Relaxed structures: Im-3m Li(110) on P6/mmm ScB2(10-11)

15 cells of Li(110) on 9 of ScB2(10-11), with [1-1-5] along [10-1-2]; the film is strained by +1.1% and −2.5% in the plane and +1.0% along its normal. The learned potential PET-MAD placed the film on the substrate, for up to three pairs of terminations. DFT then relaxed up to 6 Å on each side of the interface, with the rest of the substrate held and the rest of the film rigid, and the same atoms of each slab alone.

The interface (B108Li75Sc54), relaxed in r2SCAN+rVV10:
237
Lattice="0 8.9147 0 -14.1448 -4.4573 0 0 0 35.84" pbc="T T F"
B -14.142 -1.923 6.501
B -10.998 -1.923 6.501
B -7.855 -1.923 6.501
B -12.57 2.534 6.501
B -9.427 2.534 6.501
B -6.284 2.534 6.501
B -3.14 2.534 6.501
B -4.712 6.991 6.501
B -1.569 6.991 6.501
Sc -12.573 -3.828 6.594
Sc -11.001 0.629 6.594
Sc -7.858 0.629 6.594
Sc -4.715 0.629 6.594
Sc -1.571 0.629 6.594
Sc -9.43 5.087 6.594
Sc -6.286 5.087 6.594
Sc -3.143 5.087 6.594
Sc 0 5.087 6.594
B -12.57 -1.355 6.959
B -9.427 -1.355 6.959
B -6.283 -1.355 6.959
B -14.142 3.102 6.959
B -10.998 3.102 6.959
B -7.855 3.102 6.959
B -4.712 3.102 6.959
B -1.568 3.102 6.959
B -3.14 7.56 6.959
B -12.572 -0.185 8.429
B -9.429 -0.186 8.429
B -6.285 -0.185 8.429
B -3.142 -0.186 8.429
B -11 4.272 8.429
B -7.857 4.272 8.429
B -4.714 4.272 8.429
B -1.571 4.272 8.429
B 0.001 8.729 8.429
Sc -11.002 -2.159 8.851
Sc -7.858 -2.159 8.851
Sc -12.573 2.298 8.851
Sc -9.43 2.298 8.851
Sc -6.287 2.298 8.851
Sc -3.143 2.298 8.851
Sc 0 2.298 8.851
Sc -4.715 6.755 8.851
Sc -1.572 6.755 8.851
B -11.002 0.341 9.137
B -7.859 0.341 9.137
B -4.715 0.341 9.137
B -1.572 0.341 9.137
B -12.573 4.798 9.137
B -9.43 4.798 9.137
B -6.287 4.798 9.137
B -3.144 4.798 9.137
B 0 4.798 9.137
B -12.572 -3.029 10.596
B -11 1.428 10.596
B -7.857 1.428 10.596
B -4.714 1.428 10.596
B -1.571 1.428 10.596
B -9.429 5.885 10.596
B -6.285 5.885 10.596
B -3.142 5.885 10.596
B 0.001 5.885 10.596
Sc -12.574 -0.516 10.947
Sc -9.431 -0.516 10.947
Sc -6.287 -0.516 10.947
Sc -3.144 -0.516 10.947
Sc -11.002 3.941 10.947
Sc -7.859 3.941 10.947
Sc -4.716 3.941 10.947
Sc -1.572 3.941 10.947
Sc -0.001 8.399 10.947
B -11.002 -2.482 11.303
B -12.573 1.976 11.303
B -9.43 1.976 11.303
B -6.287 1.976 11.303
B -3.143 1.976 11.303
B 0 1.976 11.303
B -7.858 6.433 11.303
B -4.715 6.433 11.303
B -1.572 6.433 11.303
B -11.002 -1.373 12.74
B -7.858 -1.373 12.74
B -4.715 -1.373 12.74
B -12.573 3.084 12.74
B -9.43 3.084 12.74
B -6.287 3.084 12.74
B -3.143 3.084 12.74
B 0 3.084 12.74
B -1.572 7.541 12.74
Sc -12.572 -3.322 13.109
Sc -14.143 1.135 13.108
Sc -11.001 1.134 13.11
Sc -7.858 1.134 13.109
Sc -4.714 1.134 13.109
Sc -1.571 1.134 13.108
Sc -9.429 5.593 13.108
Sc -6.285 5.593 13.106
Sc -3.141 5.594 13.108
B -12.57 -0.824 13.456
B -9.429 -0.828 13.46
B -6.287 -0.827 13.46
B -3.142 -0.826 13.459
B -11.003 3.632 13.456
B -7.858 3.636 13.452
B -4.712 3.635 13.453
B -1.572 3.635 13.455
B 0.001 8.089 13.46
B -12.571 0.278 14.896
B -9.429 0.274 14.896
B -6.285 0.276 14.896
B -3.143 0.276 14.895
B 0 0.278 14.894
B -11 4.735 14.893
B -7.858 4.74 14.888
B -4.713 4.741 14.889
B -1.568 4.741 14.893
Sc -10.999 -1.672 15.243
Sc -7.86 -1.672 15.248
Sc -12.572 2.788 15.239
Sc -9.43 2.789 15.212
Sc -6.284 2.792 15.209
Sc -3.144 2.793 15.227
Sc 0 2.793 15.212
Sc -4.715 7.248 15.238
Sc -1.567 7.247 15.241
B -12.573 -3.634 15.606
B -14.139 0.827 15.609
B -10.998 0.821 15.609
B -7.857 0.818 15.604
B -4.713 0.823 15.607
B -1.575 0.825 15.605
B -9.431 5.284 15.605
B -6.285 5.287 15.602
B -3.14 5.291 15.607
B -12.58 -2.493 17.034
B -10.989 1.966 17.041
B -7.853 1.972 17.025
B -4.715 1.975 17.035
B -1.578 1.973 17.03
B -6.285 6.418 17.049
B -3.139 6.425 17.039
B -9.434 -2.507 17.067
B -14.133 1.961 17.06
Sc -12.566 -0.008 17.398
Sc -9.423 -0.009 17.401
Sc -6.291 -0.002 17.4
Sc -3.144 0.012 17.404
Sc -7.853 4.445 17.376
Sc -11.002 4.451 17.389
Sc -4.717 4.46 17.38
Sc -1.563 4.455 17.393
Sc 0.001 8.905 17.396
B -9.419 2.511 17.584
B -6.289 2.516 17.578
B -3.143 2.541 17.647
B -0.008 2.507 17.576
B -11.008 -1.952 17.68
B -7.859 -1.964 17.691
B -12.559 2.514 17.672
B -4.718 6.971 17.66
B -1.565 6.966 17.672
Li -12.772 -2.357 19.302
Li -1.49 2.019 19.323
Li -4.825 2.154 19.32
Li -6.245 6.169 19.342
Li -3.173 6.468 19.269
Li -9.461 -2.891 19.378
Li -14.09 1.695 19.367
Li -10.83 2.05 19.356
Li -7.845 2.262 19.364
Li -10.898 -0.759 20.041
Li -7.884 -0.668 20.008
Li -4.809 -0.568 20.069
Li -12.576 3.946 20.059
Li -3.066 3.98 20.073
Li -1.484 8.213 20.089
Li -0.012 3.822 21.495
Li -7.399 4.515 21.75
Li -10.245 3.632 22.02
Li -5.746 1.89 22.106
Li -4.62 5.401 22.099
Li -1.825 6.058 22.149
Li -11.979 -2.862 22.195
Li -0.555 0.797 22.181
Li -8.649 1.092 22.155
Li -9.245 -2.047 22.315
Li -3.385 -0.289 22.349
Li -11.483 0.473 22.317
Li -6.404 -1.201 22.378
Li -13.28 2.671 22.353
Li -2.838 2.693 22.379
Li -11.637 -1.367 24.65
Li -8.808 -0.476 24.65
Li -5.979 0.416 24.65
Li -13.523 1.01 24.65
Li -3.15 1.307 24.65
Li -10.694 1.901 24.65
Li -0.321 2.199 24.65
Li -7.865 2.793 24.65
Li -5.036 3.684 24.65
Li -12.58 4.279 24.65
Li -2.207 4.576 24.65
Li -9.751 5.17 24.65
Li -6.922 6.062 24.65
Li -4.093 6.953 24.65
Li -1.264 7.845 24.65
Li -12.11 -2.996 27.084
Li -9.281 -2.104 27.084
Li -6.452 -1.213 27.084
Li -13.996 -0.618 27.084
Li -3.623 -0.321 27.084
Li -11.167 0.273 27.084
Li -0.794 0.57 27.084
Li -8.338 1.165 27.084
Li -5.509 2.056 27.084
Li -13.053 2.65 27.084
Li -2.68 2.948 27.084
Li -10.224 3.542 27.084
Li -7.395 4.433 27.084
Li -4.566 5.325 27.084
Li -1.737 6.216 27.084
Li -11.653 -1.351 29.464
Li -8.825 -0.46 29.464
Li -5.996 0.431 29.464
Li -13.54 1.026 29.464
Li -3.167 1.323 29.464
Li -10.711 1.917 29.464
Li -0.338 2.214 29.464
Li -7.882 2.809 29.464
Li -5.053 3.7 29.464
Li -12.596 4.295 29.464
Li -2.224 4.592 29.464
Li -9.768 5.186 29.464
Li -6.939 6.077 29.464
Li -4.11 6.969 29.464
Li -1.281 7.86 29.464

The strained slab of Im-3m Li(110) alone (Li75), relaxed in r2SCAN+rVV10:
75
Lattice="0 8.9147 0 -14.1448 -4.4573 0 0 0 23.04" pbc="T T F"
Li -11.69 -1.368 6.724
Li -8.857 -0.476 6.729
Li -6.015 0.412 6.708
Li -13.575 1.016 6.723
Li -3.192 1.314 6.715
Li -10.747 1.899 6.699
Li -0.369 2.203 6.71
Li -7.906 2.784 6.708
Li -5.082 3.685 6.707
Li -12.625 4.289 6.735
Li -2.253 4.574 6.703
Li -9.793 5.167 6.709
Li -6.962 6.065 6.721
Li -4.128 6.95 6.718
Li -1.308 7.852 6.722
Li -12.078 -3.023 9.114
Li -9.276 -2.13 9.102
Li -6.437 -1.226 9.1
Li -13.979 -0.663 9.101
Li -3.604 -0.339 9.099
Li -11.161 0.251 9.099
Li -0.769 0.549 9.1
Li -8.33 1.143 9.112
Li -5.505 2.037 9.094
Li -13.042 2.622 9.106
Li -2.677 2.928 9.096
Li -10.213 3.508 9.089
Li -7.391 4.416 9.109
Li -4.562 5.31 9.102
Li -1.719 6.173 9.098
Li -11.587 -1.402 11.527
Li -8.758 -0.51 11.527
Li -5.929 0.381 11.527
Li -13.473 0.976 11.527
Li -3.1 1.273 11.527
Li -10.644 1.867 11.527
Li -0.272 2.164 11.527
Li -7.815 2.758 11.527
Li -4.986 3.65 11.527
Li -12.53 4.244 11.527
Li -2.157 4.541 11.527
Li -9.701 5.136 11.527
Li -6.872 6.027 11.527
Li -4.043 6.919 11.527
Li -1.214 7.81 11.527
Li -12.06 -3.03 13.961
Li -9.231 -2.139 13.961
Li -6.402 -1.247 13.961
Li -13.946 -0.653 13.961
Li -3.573 -0.356 13.961
Li -11.117 0.239 13.961
Li -0.744 0.536 13.961
Li -8.288 1.13 13.961
Li -5.459 2.022 13.961
Li -13.003 2.616 13.961
Li -2.63 2.913 13.961
Li -10.174 3.508 13.961
Li -7.345 4.399 13.961
Li -4.516 5.29 13.961
Li -1.687 6.182 13.961
Li -11.604 -1.386 16.341
Li -8.775 -0.494 16.341
Li -5.946 0.397 16.341
Li -13.49 0.991 16.341
Li -3.117 1.288 16.341
Li -10.661 1.883 16.341
Li -0.288 2.18 16.341
Li -7.832 2.774 16.341
Li -5.003 3.666 16.341
Li -12.547 4.26 16.341
Li -2.174 4.557 16.341
Li -9.718 5.152 16.341
Li -6.889 6.043 16.341
Li -4.06 6.935 16.341
Li -1.231 7.826 16.341
